Relaxed structures: Cmcm InBr(010) on P42/mnm TiO2(100)

2 cells of InBr(010) on 3 of TiO2(100), with [001] along [010]; the film is strained by +1.1% and −1.4% in the plane and +0.3% along its normal. The learned potential PET-MAD placed the film on the substrate, for up to three pairs of terminations. DFT then relaxed up to 6 Å on each side of the interface, with the rest of the substrate held and the rest of the film rigid, and the same atoms of each slab alone.

The strained slab of Cmcm InBr(010) alone (16 Br and 16 In atoms), relaxed in r2SCAN+rVV10:
32
Lattice="0 4.5875 0 -8.8722 0 0 0 0 35.84" pbc="T T F"
In -7.472 1.972 6.89
In -3.036 1.972 6.89
Br -5.256 4.275 7.493
Br -0.82 4.275 7.493
Br -7.474 1.98 9.889
Br -3.038 1.98 9.889
In -5.249 4.274 10.477
In -0.813 4.274 10.477
In -5.257 1.976 13.06
In -0.821 1.976 13.06
Br -7.475 4.269 13.656
Br -3.039 4.269 13.656
Br -5.257 1.976 16.053
Br -0.821 1.976 16.053
In -7.475 4.269 16.649
In -3.039 4.269 16.649
In -7.475 1.976 19.184
In -3.039 1.976 19.184
Br -5.257 4.269 19.78
Br -0.821 4.269 19.78
Br -7.475 1.976 22.177
Br -3.039 1.976 22.177
In -5.257 4.269 22.773
In -0.821 4.269 22.773
In -5.264 1.979 25.352
In -0.828 1.979 25.352
Br -7.479 4.28 25.948
Br -3.043 4.28 25.948
Br -5.265 1.982 28.343
Br -0.829 1.982 28.343
In -7.481 4.269 28.95
In -3.045 4.269 28.95
